Relaxed structures from a DFT study of O on C's site in C (Fd-3m)

They can include metastable forms and reference structures, such as a clean host or a free molecule. Learned potentials proposed many of the starting structures, and made any amorphous part.

A periodic cell (C255O), relaxed in r2SCAN:
256
Lattice="-7.1195 7.1195 7.1195 7.1195 -7.1195 7.1195 7.1195 7.1195 -7.1195" pbc="T T T"
C 7.115 5.342 -5.34
C 6.227 4.45 -4.449
C 4.449 6.23 -4.45
C 6.226 8.011 -4.449
C 3.558 3.56 -3.558
C 7.119 3.56 -3.56
C 5.338 5.34 -3.559
C 3.563 7.123 -3.56
C 7.114 7.123 -3.559
C 2.669 2.672 -2.667
C 4.449 4.45 -2.669
C 8.01 4.451 -2.672
C 2.676 6.238 -2.67
C 6.228 6.23 -2.669
C 4.451 8.011 -2.67
C 2.67 9.788 -2.671
C 3.559 1.78 -1.78
C 1.788 3.567 -1.774
C 5.34 3.557 -1.782
C 8.907 3.557 -1.786
C 3.562 5.342 -1.779
C 7.119 5.338 -1.78
C 1.782 7.124 -1.779
C 5.339 7.12 -1.778
C 3.56 8.9 -1.78
C 2.67 0.892 -0.889
C 0.912 2.672 -0.866
C 4.45 2.668 -0.891
C 8.015 2.668 -0.896
C 6.23 4.444 -0.894
C 2.674 4.452 -0.887
C 0.892 6.237 -0.886
C 4.45 6.229 -0.889
C 8.008 6.228 -0.889
C 2.668 8.012 -0.891
C 6.226 8.009 -0.886
C 4.446 9.791 -0.89
C 3.558 0.004 -0.003
C 7.121 0.001 -0.002
C 1.79 1.782 0.012
C 5.341 1.779 -0.002
C 8.91 1.779 -0.011
C 0.004 3.567 0.01
C 3.562 3.557 0.001
C 7.123 3.555 -0.004
C 1.78 5.342 0.002
C 5.339 5.329 -0.006
C 8.9 5.337 -0.001
C -0.001 7.124 0.004
C 3.559 7.12 0.003
C 7.114 7.115 0.003
C 1.768 8.902 -0.011
C 5.335 8.899 0.005
C 2.666 -0.882 0.887
C 6.229 -0.886 0.888
C 13.346 -0.89 0.89
C 0.889 0.892 0.892
C 4.45 0.891 0.889
C 8.015 0.889 0.884
C 11.57 0.889 0.887
C -0.889 2.672 0.891
C 2.675 2.668 0.897
C 6.232 2.666 0.887
C 9.795 2.668 0.883
C 4.449 4.441 0.887
C 8.012 4.443 0.887
C 0.891 4.452 0.896
C -0.891 6.238 0.898
C 2.669 6.228 0.891
C 6.227 6.21 0.88
C 0.888 8.012 0.89
C 4.448 8.012 0.894
C -0.893 9.788 0.892
C 2.646 9.791 0.867
C 0.883 11.572 0.888
C 3.553 -1.765 1.775
C 7.116 -1.778 1.783
C 10.678 -1.782 1.781
C 1.775 0.004 1.78
C 5.339 0.003 1.779
C 8.901 0.001 1.778
C 12.458 0 1.779
C -0.002 1.78 1.781
C 3.561 1.779 1.783
C 7.123 1.778 1.776
C 10.681 1.779 1.777
C -1.78 3.56 1.78
C 1.779 3.557 1.783
C 5.34 3.553 1.778
C 8.903 3.555 1.776
C 0 5.342 1.784
C 3.555 5.326 1.777
C 7.121 5.327 1.777
C -1.781 7.123 1.785
C 1.781 7.12 1.78
C 5.334 7.081 1.765
C -0.002 8.9 1.781
C 3.542 8.919 1.764
C -1.783 10.677 1.783
C 1.769 10.686 1.775
C 6.223 -2.664 2.675
C 9.787 -2.669 2.673
C 2.646 -2.641 2.668
C 0.881 -0.882 2.671
C 4.447 -0.883 2.669
C 8.011 -0.886 2.67
C 2.667 0.891 2.672
C 6.231 0.89 2.668
C 9.791 0.89 2.668
C -2.669 2.669 2.669
C 0.887 2.668 2.672
C 4.45 2.665 2.671
C 8.012 2.666 2.667
C -0.891 4.45 2.671
C 2.666 4.441 2.671
C 6.23 4.438 2.668
C 9.793 4.444 2.669
C -2.671 6.23 2.671
C 0.889 6.229 2.672
C 4.442 6.201 2.664
C 8.019 6.21 2.672
C 6.226 7.9 2.672
C -0.891 8.011 2.672
C 2.672 8.012 2.67
C -2.672 9.789 2.672
C 0.888 9.791 2.668
C 3.547 -3.536 3.542
C 7.13 -3.536 3.578
C 1.767 -1.765 3.558
C 5.338 -1.773 3.56
C 8.91 -1.765 3.562
C 3.557 0.003 3.561
C 7.12 0.003 3.559
C -1.781 1.781 3.56
C 1.776 1.779 3.562
C 5.338 1.778 3.56
C 8.901 1.779 3.558
C -3.558 3.557 3.559
C -0.004 3.557 3.562
C 3.557 3.553 3.562
C 7.12 3.553 3.558
C -1.781 5.34 3.56
C 1.772 5.329 3.561
C 5.338 5.321 3.56
C 8.904 5.329 3.559
C 0 7.12 3.56
C 3.544 7.081 3.555
C 7.133 7.081 3.565
O 5.338 8.569 3.56
C -1.781 8.9 3.56
C 1.783 8.899 3.556
C 4.453 -2.664 4.445
C 8.01 0.891 4.449
C 6.227 2.665 4.449
C -2.671 4.45 4.449
C 8.011 4.441 4.449
C -0.891 6.23 4.45
C 2.658 6.21 4.449
C 4.451 7.9 4.448
C -2.671 8.011 4.448
C 0.892 8.009 4.448
C -0.89 9.789 4.448
C 2.683 9.788 4.432
C 8.031 -2.641 4.452
C 2.666 -0.886 4.451
C 6.23 -0.883 4.451
C 0.886 0.89 4.453
C 4.446 0.89 4.452
C -0.893 2.669 4.451
C 2.665 2.666 4.454
C 0.884 4.444 4.452
C 4.446 4.438 4.452
C 6.235 6.201 4.457
C 6.385 -4.281 4.606
C 3.561 -1.778 5.338
C 7.124 -1.765 5.346
C 1.776 0.001 5.343
C 5.338 0.003 5.342
C -0.004 1.779 5.344
C 3.554 1.778 5.345
C 7.116 1.779 5.337
C -1.782 3.56 5.341
C 1.774 3.555 5.345
C 5.337 3.553 5.342
C 8.898 3.557 5.337
C -3.562 5.342 5.337
C -0.002 5.338 5.341
C 3.556 5.327 5.343
C 7.122 5.326 5.344
C -1.781 7.123 5.336
C 1.781 7.115 5.335
C 0.002 8.899 5.337
C 3.593 8.896 5.305
C 7.134 -5.32 5.356
C 5.356 -3.536 5.351
C 5.343 7.081 5.355
C 6.229 -6.227 6.227
C 4.466 -4.451 6.216
C 2.673 -2.671 6.225
C 4.448 -0.886 6.232
C 2.662 0.889 6.237
C 6.227 0.891 6.231
C 0.882 2.668 6.237
C 4.445 2.666 6.234
C 8.002 2.668 6.224
C 2.665 4.443 6.234
C 6.227 4.441 6.233
C -4.453 4.452 6.225
C -0.894 4.451 6.231
C -2.671 6.238 6.222
C 0.89 6.228 6.23
C 4.45 6.21 6.241
C 8.008 6.228 6.229
C -0.889 8.01 6.227
C 2.685 8.003 6.214
C 6.23 -2.641 6.252
C 7.118 -7.119 7.118
C 5.342 -5.34 7.116
C 3.565 -3.562 7.111
C 5.341 -1.765 7.132
C 3.556 0.001 7.122
C 1.767 1.779 7.131
C 5.336 1.779 7.122
C -3.566 3.567 7.111
C -0.008 3.557 7.129
C 3.554 3.555 7.125
C 7.115 3.557 7.12
C -5.342 5.342 7.118
C 1.777 5.337 7.122
C 5.338 5.329 7.126
C -1.783 5.354 7.108
C 3.563 7.115 7.117
C 4.451 -2.669 8.009
C 2.668 -0.892 8.01
C 0.873 0.884 8.026
C 4.446 0.89 8.013
C -0.909 2.669 8.024
C 2.661 2.668 8.017
C 0.884 4.448 8.015
C 4.447 4.444 8.014
C -2.673 4.478 7.987
C 2.669 6.228 8.009
C 3.559 -1.782 8.899
C 1.776 -0.005 8.904
C -0.036 1.777 8.935
C 3.555 1.779 8.903
C -1.799 3.584 8.888
C 1.77 3.557 8.907
C -2.827 2.839 9.634
C 2.665 0.889 9.792
C 0.875 2.669 9.807
C 3.557 0 10.679
C 1.775 1.779 10.684
C 2.668 -0.89 11.568
C 0.886 0.892 11.57
C 1.777 0.001 12.46

A periodic cell (C255O, charge -1, net moment 1 μB), relaxed in r2SCAN:
256
Lattice="-7.1195 7.1195 7.1195 7.1195 -7.1195 7.1195 7.1195 7.1195 -7.1195" pbc="T T T"
C 7.112 5.346 -5.345
C 6.224 4.454 -4.453
C 8.001 6.235 -4.451
C 9.764 4.462 -4.447
C 4.451 9.786 -4.45
C 3.562 3.561 -3.56
C 7.11 3.562 -3.561
C 10.631 3.577 -3.556
C 5.337 5.343 -3.562
C 8.885 5.347 -3.56
C 3.564 7.126 -3.559
C 3.563 10.673 -3.56
C 2.676 2.67 -2.669
C 9.754 2.677 -2.662
C 4.45 4.451 -2.671
C 7.997 4.454 -2.67
C 2.679 6.24 -2.671
C 6.226 6.232 -2.67
C 4.451 8.012 -2.67
C 2.669 9.788 -2.669
C 3.562 1.779 -1.778
C 7.11 1.778 -1.777
C 10.631 1.783 -1.762
C 1.794 3.564 -1.775
C 5.338 3.557 -1.782
C 8.881 3.564 -1.776
C 3.563 5.344 -1.779
C 7.114 5.34 -1.782
C 1.781 7.122 -1.779
C 5.339 7.121 -1.779
C 3.558 8.899 -1.778
C 2.674 0.889 -0.886
C 6.224 0.886 -0.885
C 9.764 0.892 -0.878
C 0.921 2.665 -0.866
C 4.45 2.668 -0.888
C 7.997 2.669 -0.885
C 6.225 4.444 -0.895
C 9.786 4.449 -0.89
C 2.676 4.452 -0.888
C 0.89 6.233 -0.889
C 4.451 6.229 -0.89
C 2.667 8.01 -0.89
C 6.23 8.008 -0.888
C 4.448 9.786 -0.885
C 2.667 11.568 -0.888
C 3.56 -0.003 0.004
C 7.112 -0.006 0.006
C 10.672 0.006 -0.004
C 1.798 1.783 0.016
C 5.337 1.777 0.004
C 8.885 1.779 0.008
C 0.006 3.562 0.006
C 3.563 3.56 0.005
C 7.114 3.557 0.001
C 1.78 5.34 0.001
C 5.342 5.329 -0.01
C 3.559 7.12 0.004
C 1.763 8.9 -0.009
C 5.337 8.895 0.008
C 3.552 10.673 0.004
C 1.775 12.461 -0.002
C 2.667 -0.892 0.891
C 6.227 -0.899 0.899
C 9.787 -0.889 0.889
C 13.346 -0.881 0.881
C 0.891 0.893 0.888
C 4.45 0.886 0.895
C 8.001 0.889 0.896
C 11.568 0.893 0.884
C -0.89 2.671 0.888
C 2.679 2.668 0.9
C 6.226 2.669 0.893
C 9.787 2.669 0.889
C 0.89 4.45 0.894
C 4.451 4.449 0.89
C 8.01 4.446 0.889
C -0.895 6.235 0.896
C 2.665 6.229 0.89
C 6.227 6.21 0.871
C 0.877 8.009 0.885
C 4.448 8.01 0.898
C 2.641 9.786 0.875
C 0.88 11.573 0.886
C 3.553 -1.784 1.786
C 10.679 -1.777 1.777
C 1.776 0.001 1.78
C 5.338 -0.005 1.784
C 8.896 -0.001 1.781
C 12.457 0.004 1.775
C -0.001 1.781 1.778
C 3.564 1.78 1.787
C 7.115 1.778 1.784
C 10.678 1.78 1.778
C 1.781 3.56 1.783
C 5.339 3.56 1.782
C 8.901 3.556 1.779
C -0.006 5.338 1.782
C 3.559 5.343 1.781
C 7.125 5.333 1.778
C -1.782 7.122 1.783
C 1.759 7.114 1.775
C 5.366 7.112 1.773
C -0.01 8.901 1.777
C 3.507 8.896 1.758
C 1.762 10.683 1.776
C 6.23 -2.692 2.691
C 9.794 -2.666 2.669
C 4.448 -0.896 2.674
C 8.011 -0.892 2.674
C 11.569 -0.886 2.667
C -0.891 0.892 2.668
C 2.669 0.889 2.671
C 6.228 0.888 2.672
C 9.789 0.891 2.669
C 0.889 2.669 2.67
C 4.451 2.669 2.673
C 8.008 2.669 2.67
C -0.894 4.446 2.671
C 2.667 4.449 2.671
C 6.23 4.451 2.669
C -2.67 6.228 2.671
C 0.877 6.224 2.67
C 4.448 6.237 2.671
C -0.897 8.01 2.671
C 2.632 8 2.661
C 0.874 9.791 2.667
C 4.314 9.78 2.674
O 4.934 8.879 3.54
C 7.144 -3.554 3.59
C 5.338 -1.789 3.564
C 8.918 -1.764 3.564
C -0.004 0.003 3.558
C 3.559 -0.003 3.56
C 7.118 -0.002 3.561
C -1.78 1.78 3.56
C 1.779 1.779 3.56
C 5.34 1.78 3.56
C 8.898 1.78 3.56
C -0.005 3.556 3.562
C 3.558 3.561 3.56
C 7.118 3.561 3.559
C -1.783 5.336 3.562
C 1.763 5.33 3.561
C 5.337 5.347 3.556
C -3.558 7.118 3.561
C -0.01 7.116 3.562
C 3.506 7.097 3.557
C -1.783 8.899 3.56
C 1.755 8.899 3.559
C 4.45 -2.68 4.449
C 8.04 -2.647 4.446
C 2.668 -0.891 4.449
C 0.889 0.89 4.45
C 4.451 0.889 4.447
C 8.008 0.89 4.449
C 2.669 2.67 4.449
C 6.228 2.671 4.448
C 4.448 4.454 4.447
C 8.01 4.452 4.447
C 2.641 6.214 4.447
C 6.228 6.25 4.43
C 4.314 8.013 4.441
C -0.897 9.788 4.449
C 6.23 -0.892 4.451
C -0.892 2.667 4.452
C -2.67 4.445 4.453
C 0.881 4.443 4.451
C -4.446 6.226 4.451
C -0.896 6.224 4.454
C -2.671 8.007 4.453
C 0.874 8.007 4.452
C 6.405 -4.304 4.596
C 7.144 -5.31 5.346
C 5.372 -3.556 5.344
C 3.561 -1.785 5.339
C 7.125 -1.774 5.342
C 1.782 -0.001 5.337
C 5.339 -0.002 5.338
C -0.001 1.779 5.342
C 3.563 1.78 5.334
C 7.115 1.781 5.336
C -1.782 3.555 5.345
C 1.776 3.558 5.341
C 5.337 3.564 5.336
C 8.895 3.56 5.339
C -3.56 5.336 5.343
C -0.007 5.333 5.345
C 3.552 5.343 5.334
C 7.115 5.352 5.331
C -5.338 7.123 5.337
C -1.783 7.114 5.345
C 1.762 7.115 5.344
C 5.334 7.162 5.297
C 6.23 -6.209 6.208
C 4.45 -4.451 6.22
C 6.226 -2.652 6.248
C 0.89 -0.891 6.226
C 4.451 -0.891 6.23
C 2.678 0.891 6.221
C 6.226 0.89 6.227
C 0.89 2.666 6.232
C 4.449 2.673 6.226
C 8 2.671 6.223
C -0.893 4.441 6.239
C 2.667 4.451 6.229
C 6.226 4.459 6.221
C -2.671 6.221 6.239
C 0.88 6.225 6.234
C 4.443 6.25 6.209
C 5.338 -5.336 7.11
C 3.561 -3.561 7.115
C 1.78 -1.781 7.119
C 5.342 -1.769 7.131
C 0.005 -0.003 7.113
C 3.563 -0.001 7.115
C 7.114 0.002 7.119
C 1.796 1.777 7.106
C 5.337 1.782 7.116
C -0.004 3.55 7.132
C 3.56 3.563 7.117
C 7.112 3.565 7.113
C -1.783 5.325 7.134
C 1.775 5.337 7.122
C 5.337 5.353 7.106
C 4.451 -2.67 8.009
C 2.676 -0.893 8.007
C 0.919 0.893 7.988
C 4.449 0.891 8.008
C -0.891 2.649 8.031
C 2.674 2.671 8.007
C 6.223 2.674 8.005
C -2.677 4.429 8.03
C 0.888 4.444 8.016
C 4.448 4.458 8.001
C 5.339 -3.562 8.898
C 3.563 -1.784 8.899
C 1.794 -0.005 8.895
C 0.024 1.756 8.894
C 3.561 1.781 8.898
C -1.786 3.517 8.943
C 1.782 3.556 8.904
C 5.336 3.565 8.894
C -0.004 5.327 8.909
C -0.715 0.741 9.641
C 2.678 -2.679 9.791
C 0.919 -0.912 9.793
C 2.675 0.89 9.789
C 0.894 2.668 9.794
C 4.449 2.673 9.787
C 1.796 -1.794 10.677
C 0.024 -0.006 10.656
C 1.784 1.78 10.68
C 0.894 0.894 11.567
C 0.888 -0.884 13.344
C -0.004 0.01 14.227
